Relaxed crystal structures

LaAl2 (I41/amd), relaxed in r2SCAN:
{"group": "I4_1/amd", "origin": 1, "cell": {"a": 4.459, "c": 15.493}, "sites": [["La", "4a", 0, 0, 0], ["Al", "8e", 0, 0, 0.4167]]}
